Relaxed structures: Al0.25Ga0.75As0.375P0.625/Al0.875Ga0.125As on GaAs(001)

Each layer is strained to the substrate's lattice, and an alloy is one quasirandom cell.

A superlattice of the two layers (Al26As35Ga22P13), relaxed in r2SCAN:
96
Lattice="7.9917 0 0 0 7.9917 0 0 0 33.2355" pbc="T T T"
Ga 0.001 0.011 0.619
Ga 3.995 7.988 0.596
Ga 3.996 3.996 0.678
Ga 7.991 3.983 0.694
As 2.008 0.008 2.011
As 5.984 0.007 2.008
P 2.006 3.986 2.01
P 5.986 3.985 2.01
Ga 1.998 5.945 3.349
Ga 5.992 5.945 3.349
Al 2.038 2.044 3.385
Ga 5.949 2.044 3.388
P 3.994 2.013 4.741
As 0.001 2.01 4.755
As 3.996 5.981 4.753
As 7.99 5.98 4.76
Al 0 0.002 6.148
Ga 3.997 0.053 6.103
Ga 3.997 3.945 6.119
Al 0 3.992 6.168
P 2.013 0.014 7.446
P 5.979 0.013 7.442
P 2.014 3.981 7.448
P 5.978 3.982 7.444
Ga 2.051 5.987 8.737
Ga 5.939 5.987 8.734
Al 2.006 2.003 8.779
Ga 5.989 2.003 8.779
P 0.001 2.012 10.086
P 3.998 2.009 10.09
P 3.997 5.981 10.092
As 7.989 5.983 10.094
Ga 3.998 0 11.371
Ga 0 0.054 11.42
Ga 3.999 3.993 11.432
Ga 7.99 3.944 11.479
As 2.017 0.016 12.796
As 5.977 0.013 12.795
P 2.015 3.978 12.779
P 5.979 3.979 12.782
Ga 2 5.94 14.115
Ga 5.992 5.939 14.119
Ga 5.936 2.049 14.173
Al 2.055 2.051 14.172
As 0.002 2.014 15.524
P 3.995 2.019 15.548
As 0.001 5.976 15.529
As 3.995 5.981 15.53
Al 3.998 0.044 16.889
Al 7.99 0.005 16.915
Ga 3.997 3.963 16.921
Al 7.99 3.99 16.948
As 2.006 0.008 18.318
As 5.986 0.006 18.319
As 2.002 3.989 18.347
As 5.989 3.99 18.348
Al 2.008 6 19.737
Al 5.984 6 19.739
Al 2 1.992 19.752
Al 5.991 1.992 19.752
As 0 5.997 21.146
As 3.997 1.995 21.167
As 7.991 1.996 21.163
As 3.995 5.998 21.163
Al 0.001 4.001 22.568
Al 3.995 3.998 22.574
Al 0.001 7.987 22.573
Al 3.995 7.99 22.579
As 1.997 0 23.989
As 5.995 0.004 23.986
As 1.996 3.996 23.987
As 5.995 3.994 23.985
Al 1.996 1.998 25.402
Al 5.995 1.999 25.405
Al 1.996 5.993 25.399
Ga 5.994 5.995 25.4
As 0 1.994 26.816
As 3.995 1.99 26.815
As 0.003 5.998 26.816
As 3.993 6.002 26.814
Al 3.998 -0.001 28.243
Al 7.99 0 28.236
Ga 3.997 3.998 28.22
Al 7.99 3.995 28.217
As 1.993 3.999 29.632
As 5.998 3.998 29.634
As 1.996 7.987 29.657
As 5.996 7.989 29.659
Al 2 2.01 31.052
Al 5.992 2.01 31.054
Al 1.991 5.981 31.065
Al 6 5.981 31.063
As 0 2.019 32.461
As 3.995 2.018 32.46
As 3.997 5.97 32.459
As 7.99 5.972 32.484
